Relaxed structures: InAs/Al0.5Ga0.5As0.4375Sb0.5625 on InP(001)

Each layer is strained to the substrate's lattice, and an alloy is one quasirandom cell.

A superlattice of the two layers (Al12As35Ga12In24Sb13), relaxed in r2SCAN:
96
Lattice="8.3226 0 0 0 8.3226 0 0 0 36.8138" pbc="T T T"
In 4.159 4.251 0.734
In 0.01 4.166 0.787
In 4.187 8.241 0.767
In 8.299 8.314 0.825
As 2.099 4.184 2.348
As 6.231 4.181 2.34
As 2.098 8.304 2.346
As 6.226 8.303 2.393
In 2.104 2.081 3.913
In 6.224 2.096 3.926
In 2.078 6.245 3.955
In 6.249 6.226 3.967
As 0.006 2.084 5.486
As 4.16 2.085 5.525
As 0.006 6.239 5.539
As 4.16 6.239 5.533
In 0.001 0.015 7.095
In 4.164 0.002 7.105
In 0.004 4.147 7.099
In 4.161 4.16 7.11
As 2.08 0.004 8.682
As 6.246 0.004 8.683
As 2.079 4.158 8.683
As 6.246 4.158 8.684
In 2.082 2.082 10.265
In 6.242 2.081 10.269
In 2.081 6.24 10.26
In 6.244 6.242 10.265
As 0.004 2.084 11.844
As 4.159 2.085 11.846
As 0.004 6.238 11.844
As 4.159 6.238 11.847
In 0.012 0 13.417
In 4.147 0.003 13.423
In -0.001 4.161 13.432
In 4.162 4.158 13.437
As 2.075 0.007 15.021
As 6.244 0.004 14.973
As 2.077 4.155 15.02
As 6.245 4.155 15.018
In 2.064 2.084 16.616
In 6.255 2.057 16.58
In 2.078 6.24 16.593
In 6.24 6.263 16.562
As 4.177 2.065 18.17
As 8.303 2.067 18.222
As 4.173 6.253 18.165
As 8.305 6.261 18.17
Ga 4.226 4.159 19.495
Ga 8.242 4.19 19.519
Ga 4.165 8.321 19.549
Al 8.314 8.299 19.571
As 6.223 4.189 20.943
As 2.089 8.292 20.94
As 6.23 8.299 20.94
Sb 2.085 4.175 21.008
Al 6.243 2.082 22.252
Ga 2.074 1.949 22.394
Al 6.159 6.25 22.361
Al 2.182 6.374 22.489
Sb 8.28 2.031 23.927
Sb 4.196 2.053 23.887
As 4.21 6.29 23.892
Sb 8.291 6.285 23.939
Ga 4.162 4.257 25.311
Al 4.267 8.23 25.429
Al 0.006 4.156 25.468
Al 8.188 8.319 25.602
Sb 2.149 4.179 26.989
Sb 6.18 4.166 26.975
Sb 2.126 8.309 26.991
As 6.165 8.304 26.993
Ga 6.13 1.977 28.456
Al 6.13 6.348 28.474
Ga 2.204 2.079 28.561
Ga 2.19 6.245 28.586
As 4.204 2.048 29.989
Sb 8.294 2.046 29.987
As 4.2 6.272 29.996
Sb 8.295 6.279 29.984
Ga 4.255 4.156 31.329
Ga 4.168 0.001 31.423
Ga 8.196 4.175 31.498
Al 0.003 8.306 31.635
Sb 2.118 4.17 32.868
As 6.171 4.184 32.894
As 2.144 8.3 32.902
As 6.185 8.301 32.903
Al 6.209 2.081 34.218
Ga 2.112 1.987 34.319
Al 6.12 6.247 34.324
Al 2.22 6.338 34.404
Sb 8.301 2.06 35.81
Sb 8.312 6.259 35.802
Sb 4.185 2.069 35.866
As 4.19 6.262 35.853
